Relaxed structures from a DFT study of amorphous Ta50Si20N30

They can include metastable forms and reference structures, such as a clean host or a free molecule. Learned potentials proposed many of the starting structures, and made any amorphous part.

A host's cell (33 N, 22 Si and 55 Ta atoms), relaxed in r2SCAN with forces of up to 0.25 eV/Å left:
110
Lattice="11.2276 -0.3116 0.0634 -0.3154 11.6392 0.0627 0.0642 0.0625 11.3878" pbc="T T T"
Ta 8.288 5.65 0.133
Si 3.459 6.868 0.114
Ta 6.351 11.048 0.162
Ta 0.978 1.759 0.259
Si 3.422 2.666 0.271
Si 7.625 3.109 0.379
Si 9.03 1.074 0.472
Ta 10.558 7.256 0.649
N 0.275 0.014 1.303
Ta 10.167 3.534 1.295
Ta 5.451 8.073 1.266
Ta 4.279 0.449 1.531
N 7.169 9.453 1.481
N 9.762 5.501 1.554
Ta 9.223 10.2 1.703
Ta 5.414 3.028 1.874
Ta 1.904 7.93 1.936
N 0.49 2.677 2.056
Si 6.564 5.461 2.066
Si 1.412 5.262 2.253
Ta 3.991 5.538 2.36
Ta 7.789 1.824 2.644
Ta 2.477 2.744 2.626
Si 3.901 9.659 2.584
Ta 1.44 10.927 2.563
Ta 7.962 7.757 2.814
Ta 10.513 0.826 2.926
N 5.748 1.128 2.932
Si 10.852 8.669 2.999
Ta 6.307 10.769 2.971
N 6.993 3.952 3.061
N 8.605 -0.149 3.207
N 9.522 2.746 3.221
N 3.006 0.849 3.321
N 4.176 3.623 3.548
Ta 10.739 6.182 3.461
Si 5.6 7.009 3.762
Ta 0.105 3.679 3.969
Ta 8.633 4.389 4.258
N 8.784 6.428 4.342
Si 2.187 6.577 4.256
Ta 4.539 1.667 4.629
Si 3.061 8.769 4.705
Ta 1.397 0.996 4.836
Ta 5.76 4.367 4.788
Si 7.062 9.15 4.851
Si 0.851 10.017 4.909
N 10.54 0.653 5.18
Ta 8.566 0.069 5.268
Ta 2.91 4.32 5.303
Ta 9.646 8.214 5.306
Si 7.198 2.247 5.465
N 10.092 3.661 5.703
N 11.059 6.792 5.661
Ta 7.257 6.635 5.913
N 3.054 1.067 6.055
N 4.576 3.243 6.143
Si 4.48 6.239 6.058
Ta 0.33 5.299 6.344
Si 5.58 11.335 6.284
Ta 5.071 8.658 6.576
Ta 2.791 10.629 6.625
Ta 10.699 10.775 6.907
Ta 10.398 1.884 7.003
Ta 8.487 4.071 7.043
N 2.027 4.319 7.1
Ta 0.649 8.318 7.129
N 9.863 8.833 7.253
Ta 7.745 9.633 7.302
N 9.093 0.039 7.388
Si 1.671 1.188 7.376
N 8.838 6.071 7.383
Ta 4.428 1.594 7.479
N 6.621 7.838 7.737
Ta 5.604 4.175 7.786
Ta 7.46 1.414 7.907
N 1.158 6.571 8.064
N 10.595 3.899 8.161
Si 3.208 8.818 8.288
Ta 3.13 5.739 8.369
Ta 1.241 3.307 8.741
Ta 7.406 6.308 8.811
Si 1.395 10.25 8.814
N 5.266 5.856 8.906
Ta 5.053 10.864 8.932
Ta 10.492 5.828 9.041
Si 0.281 0.766 9.266
Ta 10.252 8.874 9.32
N 8.249 9.605 9.31
Si 3.684 3.409 9.405
Ta 9.083 -0.083 9.528
Si 7.447 3.723 9.483
Ta 5.103 7.826 9.559
N 6.983 0.44 9.694
Ta 2.919 0.782 9.761
Ta 9.797 2.789 9.875
N 9.113 7.047 9.971
Ta 1.601 7.747 9.983
Ta 5.594 1.979 10.309
N 5.802 9.426 10.631
N 0.342 6.27 10.71
N 4.656 -0.016 10.817
N 0.353 3.603 10.808
Ta 5.409 5.102 10.935
N 6.636 6.92 10.891
Ta 7.881 8.618 11.032
Ta 1.882 4.946 11.149
Ta 0.627 10.44 11.212
Ta 3.43 9.703 11.332
N 9.917 9.186 11.411

A host's cell (33 N, 22 Si and 55 Ta atoms), relaxed in r2SCAN with forces of up to 0.26 eV/Å left:
110
Lattice="11.1464 -0.1186 0.0235 -0.1181 11.4446 0.0255 0.0248 0.0276 11.6872" pbc="T T T"
Ta 9.37 7.175 0.143
Si -0.106 11.018 0.259
Ta 7.424 1.116 0.363
N 1.703 6.682 0.487
Si 7.133 3.741 0.575
Ta 2.447 0.152 0.69
Si 3.676 4.894 0.819
Ta 4.78 2.438 0.871
Ta 6.688 7.644 0.939
Ta 8.659 10.048 0.887
Si 5.109 11.235 0.916
Ta 9.703 3.098 1.018
N 9.954 5.331 0.958
N 2.581 9.318 1.08
Ta 3.609 7.429 1.403
Ta 1.878 3.291 1.721
Si 10.494 8.769 2.09
N 7.168 9.24 2.07
Ta 0.382 6.404 2.242
Ta 5.715 5.087 2.385
Si 9.017 0.807 2.466
Ta 0.496 1.037 2.501
Ta 8.521 5.516 2.526
N 5.425 7.343 2.53
Si 3.963 0.788 2.857
Ta 1.75 9.242 2.873
N 2.274 11.4 2.939
N 9.184 3.566 2.995
Ta 6.595 11.011 2.994
Ta 7.231 2.737 3.058
Si 11.073 3.893 3.226
N 2.202 7.292 3.151
Ta 2.803 5.293 3.411
Si 4.278 3.043 3.47
Si 9.715 7.421 3.946
Ta 7.235 8.316 3.962
N 4.798 11.324 4.025
Ta 9.781 10.182 4.135
Si 4.953 6.872 4.154
Si 7.024 5.512 4.745
N 7.729 10.194 4.66
N 2.62 9.456 4.841
Ta 1.563 3.038 4.943
Ta 1.414 11.371 4.894
Si 10.577 1.321 4.974
Ta 4.645 9.563 5.047
Ta 9.165 3.613 5.076
Ta 0.19 5.848 5.155
Ta 8.07 0.754 5.369
Ta 2.829 7.237 5.406
N 2.357 5.048 5.462
Ta 4.854 1.256 5.648
N -0.004 9.938 5.577
N 2.661 1.4 5.68
Si 6.696 3.04 5.748
Ta 4.56 4.633 5.657
N 0.941 7.425 6.327
N 6.407 -0.046 6.404
Ta 5.912 7.292 6.438
Si 9.156 5.738 6.507
Ta 10.181 8.108 6.535
Ta 1.723 9.415 6.759
Ta 7.655 9.765 6.894
Si 10.825 3.924 6.967
Ta 10.336 11.058 7.137
Si 9.238 2.141 7.375
Ta 2.113 4.673 7.511
Ta 2.328 0.973 7.619
Ta 7.033 4.841 7.595
Si 3.757 7.916 7.74
Ta 4.904 10.405 7.729
N 4.517 1.045 7.887
Ta 6.77 1.368 8.005
Si 7.929 7.38 8.045
N 0.126 9.289 8.141
N 2.742 10.505 8.057
Ta 4.492 3.103 8.174
Si 4.636 5.713 8.171
Ta 1.19 7.272 8.537
N 2.365 2.824 8.571
N 8.852 10.549 8.614
N 0.464 0.676 8.697
N 6.455 3.308 8.901
Ta 9.738 5.731 9.005
Ta 0.205 2.775 9.052
Ta 9.667 8.758 9.445
N 1.786 5.412 9.53
Ta 5.672 7.864 9.479
Ta 1.271 10.434 9.633
N 5.269 9.937 9.768
Ta 8.303 3.088 9.889
Ta 9.841 0.532 10.012
N 7.537 1.068 9.956
N 2.145 8.491 10.031
Ta 7.277 10.395 9.952
Ta 4.933 0.636 10.198
N 10.136 4.005 10.195
Si 7.554 6.03 10.262
N 10.868 7.011 10.253
Ta 5.507 4.54 10.404
N 2.886 11.424 10.417
N 4.461 2.63 10.463
Ta 2.65 3.668 10.468
Ta 3.259 6.68 10.472
N 8.11 8.792 11.039
Ta 3.703 9.448 11.018
Ta 0.418 5.268 11.228
N 5.001 7.819 11.475
Si 0.679 2.053 11.555
Ta 0.8 8.476 11.669

A host's cell (33 N, 22 Si and 55 Ta atoms), relaxed in r2SCAN with forces of up to 0.22 eV/Å left:
110
Lattice="11.5193 -0.0195 -0.2306 -0.0236 11.2654 -0.1523 -0.2294 -0.1538 11.488" pbc="T T T"
Si 6.638 10.417 -0.246
Ta 5.769 1.631 0.029
Ta 6.136 7.359 0.189
Si 3.179 0.892 0.498
Si 10.24 5.696 0.469
Ta 10.903 8.077 0.495
Si 8.229 1.432 0.624
Ta 11.34 3.395 0.647
Ta 5.482 4.46 0.724
N 7.104 5.674 0.741
Ta 10.161 10.976 0.778
Ta 8.345 3.956 0.886
Si 8.282 8.865 0.875
Ta 4.495 10.182 1.417
Ta 2.543 4.461 1.496
N 11.415 1.398 1.689
N 5.021 8.184 1.739
N 2.45 9.509 1.697
N 4.813 2.86 1.852
Si 1.132 6.449 2.029
N 11.243 9.759 1.995
N 4.315 5.505 2.06
Ta 8.401 6.575 2.134
Ta 7.41 10.94 2.295
Ta 1.558 0.102 2.395
Si 10.067 4.447 2.722
N 5.478 0.446 2.762
Ta 6.618 2.309 2.753
Ta 3.569 7.279 2.76
Ta 9.466 1.876 2.949
Ta 3.819 1.59 3.12
Ta 6.465 8.438 3.143
Ta 9.618 9.043 3.164
Si 10.827 6.704 3.289
N 2.679 3.751 3.404
Ta 1.112 8.746 3.367
Ta 0.765 2.793 3.526
N 9.182 11.125 3.54
Ta 4.742 4.439 3.75
N 7.004 6.513 3.721
Ta 7.71 4.619 4.082
N 1.906 1.19 4.263
N 2.933 8.725 4.255
N 7.872 2.432 4.401
N 3.813 6.218 4.545
Ta 5.39 10.94 4.524
N 10.883 1.786 4.631
Ta 1.712 5.637 4.637
Ta 2.484 10.658 5.013
Ta 7.955 10.399 5.11
Ta 10.74 11.038 5.073
Si 9.643 5.392 5.343
N 6.319 9.06 5.253
N 4.27 1.281 5.383
Ta 3.021 2.968 5.361
N 1.027 3.863 5.428
N 6.05 4.537 5.447
Ta 4.452 8.128 5.362
N 9.478 9.019 5.366
N 0.71 9.541 5.441
Ta 7.933 7.411 5.468
Ta 6.045 2.41 5.617
Ta 11.126 7.668 5.645
Ta 9.35 2.784 5.849
N 6.582 0.312 6.3
N 9.203 0.614 6.39
Ta 0.864 1.848 6.48
Ta 4.205 5.321 6.462
Si 1.842 6.856 6.905
Ta 0.006 4.782 7.078
Ta 7.347 4.784 7.099
N 7.671 2.68 7.185
N 10.81 2.781 7.32
Si 5.97 6.977 7.297
Si 3.612 9.572 7.334
Ta 3.715 0.914 7.425
Si 9.429 6.563 7.407
Si 7.793 0.869 7.466
Ta 6.388 9.605 7.493
Ta 0.961 9.937 7.519
Ta 9.409 9.243 7.567
Si 2.903 3.397 7.905
Ta 10.579 0.714 8.111
Si 1.665 0.931 8.855
Ta 2.154 5.598 9.029
N 7.822 9.183 8.98
Si 5.692 0.61 9.072
Ta 11.261 7.339 9.061
Si 2.178 8.276 9.119
Ta 5.365 5.068 9.165
N 0.093 5.183 9.22
Ta 0.407 3.124 9.348
Ta 7.788 7.186 9.259
Ta 4.652 7.882 9.287
Ta 7.113 2.841 9.353
N 7.458 4.921 9.409
Ta 9.548 4.861 9.557
Ta 8.2 -0.118 9.763
Ta 3.624 10.541 9.792
Si 10.628 9.978 9.86
Si 9.563 2.262 10.28
Ta 3.104 2.732 10.328
N 5.22 3.282 10.369
N 9.623 6.822 10.406
Si 3.732 6.035 10.935
N 5.052 9.221 10.863
Ta 0.473 0.897 11.21
Si 1.528 6.992 11.261
Ta 1.463 9.525 11.291
N 1.36 3.191 11.374

A host's cell (33 N, 22 Si and 55 Ta atoms), relaxed in r2SCAN with forces of up to 0.30 eV/Å left:
110
Lattice="11.1621 -0.0976 -0.174 -0.0972 11.5372 -0.1223 -0.1729 -0.1201 11.6231" pbc="T T T"
Ta 2.727 11.376 -0.007
Ta 9.158 2.037 0.134
N 5.476 7.934 0.341
N 6.827 5.22 0.39
Ta 3.478 8.638 0.418
Ta 6.279 3.148 0.515
N 4.213 4.133 0.678
Si 0.395 2.891 0.931
Ta 5.029 6.026 0.925
Si 9.793 4.674 0.983
N 9.16 0.13 1.064
N 2.97 6.746 1.243
Ta 0.254 0.169 1.423
Ta 2.224 4.807 1.385
Si 0.95 9.225 1.36
Ta 6.981 0.356 1.605
Ta 3.808 2.247 1.611
Ta 9.067 9.627 1.693
N 2.217 0.972 1.817
Si 4.629 10.465 1.929
Ta 10.468 7.044 1.961
N 8.375 7.714 2.12
Ta 6.326 8.455 2.232
N 5.795 2.165 2.346
Si 8.543 3.154 2.332
Ta 7.682 5.744 2.268
N 5.676 6.431 2.674
N 2.931 3.539 2.922
Ta 2.113 7.533 2.966
Ta 9.46 0.824 3.159
Ta 1.197 2.438 3.313
Ta 2.687 11.433 3.377
Si 5.19 0.883 3.51
Si 0.307 5.143 3.571
N 0.434 0.435 3.65
N 9.299 10.148 3.679
Ta 0.184 9.854 3.791
Si 6.627 10.499 3.814
Ta 6.62 3.466 4.039
N 2.294 9.486 4.124
Ta 8.654 8.112 4.249
Ta 4.279 9.027 4.317
N 3.558 6.969 4.413
N 4.96 4.457 4.473
Ta 3.015 4.879 4.453
Si 0.098 7.43 4.6
Si 8.286 5.436 4.74
Ta 5.806 6.499 4.717
Ta 9.517 3.154 4.925
N 5.749 1.775 5.01
N 9.269 1.096 5.193
Si 2.807 1.468 5.462
Si 0.931 3.65 5.562
Ta 8.776 10.669 5.687
Ta 0.247 1.027 5.799
Ta 4.967 11.385 5.785
Ta 10.566 5.701 6.05
Si 6.771 8.947 5.962
N 0.042 10.526 5.996
Ta 2.439 7.346 6.21
Ta 2.338 10.408 6.23
Ta 4.716 3.231 6.256
Ta 7.348 1.673 6.404
Si 8.314 6.992 6.539
Ta 10.861 8.601 6.773
N 8.834 3.063 6.967
Ta 7.276 4.517 7.053
Si 4.662 5.844 7.08
Ta 4.608 8.698 7.308
Ta 2.384 4.579 7.436
N 8.515 0.449 7.581
N 5.654 0.783 7.645
Ta 10.837 3.374 7.659
N 0.171 1.347 7.972
Ta 2.284 1.532 7.986
Ta 6.912 10.669 8.02
N 3.786 3.041 8.125
N 2.279 11.093 8.189
Ta 10.087 11.167 8.249
Si 0.953 6.669 8.3
Si 8.744 8.857 8.36
Ta 6.697 7.158 8.495
Ta 9.641 6.331 8.674
N 0.2 9.692 8.724
Ta 8.606 2.24 8.894
Ta 4.236 11.197 8.898
Ta 5.784 2.408 9
Ta 2.109 9.168 8.95
N 1.363 3.401 9.147
N 9.631 4.223 9.173
N 4.834 7.904 9.207
Si 5.499 4.979 9.255
Ta 3.371 6.498 9.328
N 9.644 0.802 10.024
Ta 3.269 3.703 10.136
Ta 0.465 1.592 10.218
Ta 7.884 4.86 10.312
N 3.543 9.843 10.423
N 7.467 2.821 10.517
Si 8.101 8.018 10.517
Ta 5.697 9.181 10.455
Ta 10.73 9.168 10.476
Si 6.354 0.219 10.644
Ta 0.156 4.45 10.637
Ta 8.476 10.64 10.655
N 2.117 5.269 10.811
Si 4.285 1.424 10.871
N 0.683 11.265 10.881
Si 9.781 6.577 11.177
Ta 1.169 6.993 11.318
